Relaxed surfaces of CTa2Ge2 (P-3m1)

Miller indices refer to the conventional cell with roughly a = 3.1 Å, c = 8.9 Å. A slab's termination, or an adsorbate's site, needn't be the most stable one. Unless it was free, the lattice is the bulk crystal's, which may come from another functional.

A (0001) slab (2 C, 4 Ge and 4 Ta atoms), relaxed in r2SCAN with the first 4 atoms held:
10
Lattice="3.1017 0 0 -1.5508 2.6861 0 0 0 31.3243" pbc="T T F"
Ta 0 1.791 12.125
Ge 1.551 0.895 14.32
Ge 0 1.791 17.004
Ta 1.551 0.895 19.199
Ge 0 1.791 7.376
Ta 1.551 0.895 9.649
C 0 0 10.883
C 0 0 20.442
Ta 0 1.791 21.676
Ge 1.551 0.895 23.948
